Crystal record: CsKMgTe2 (P-4m2)

The formula and the starting structure were drawn at random, so another structure may well be more stable.

The geometry is from PBEsol (VASP, 450 eV cutoff) under symmetry constraints. Single-point runs followed with G0W0@LDA (ABINIT) and PBEsol+SOC (GPAW). Values from the machine-learned potential PET-OMAD-S follow a separate relaxation.

Computing times, on virtual CPUs of a shared Intel Xeon server
Method | k-points | One run
PBEsol (VASP) | 5×5×3 | not given
PBEsol+SOC (GPAW) | 5×5×3 | 77 s on 2 CPUs
r2SCAN (GPAW) | 5×5×3 | 1.9 min on 2 CPUs
PBE0@PBE (GPAW) | 3×3×2 | 28 s on 2 CPUs
G0W0@LDA (ABINIT) | 2×2×2 | not given
PET-OMAD-S | n/a | under 1 s on 1 CPU
One run is the wall time to compute the 5-atom cell from scratch, at fixed geometry with those k-points, plus any analysis of its bands, orbitals and charges, which differs between methods.

The G0W0@LDA gap is rough, as its k-mesh is coarse.

Property | Method and value
Band gap (eV) | PBEsol gives 1.28, G0W0@LDA gives 2.36, PBEsol+SOC gives 1.07
Formation energy (eV/atom) | PBEsol gives −0.706, PET-OMAD-S gives −0.723
Volume per atom (Å³) | PBEsol gives 40.77, PET-OMAD-S gives 40.65
Mean static permittivity | PBEsol gives 8.5
Bulk modulus (GPa) | PBEsol gives 20, PET-OMAD-S gives 21
Harmonic-mean electron mass (m_e) | PBEsol gives 0.248, PBEsol+SOC gives 0.245
Harmonic-mean hole mass (m_e) | PBEsol+SOC gives 0.99

In PBEsol the gap is indirect; the valence edge is mainly Te p. r2SCAN in the program GPAW disagrees on the harmonic-mean hole mass, giving 1.31 m_e.

At 0 K, PBEsol finds no imaginary vibration at the zone centre.

data_CsKMgTe2
_symmetry_space_group_name_H-M 'P-4m2'
_symmetry_Int_Tables_number 115
_cell_length_a 5.169
_cell_length_b 5.169
_cell_length_c 7.631
_cell_angle_alpha 90
_cell_angle_beta 90
_cell_angle_gamma 90
loop_
_atom_site_label
_atom_site_fract_x
_atom_site_fract_y
_atom_site_fract_z
Mg1 0 0 0
K1 0.5 0.5 0.5
Te1 0.5 0 0.1842
Cs1 0 0 0.5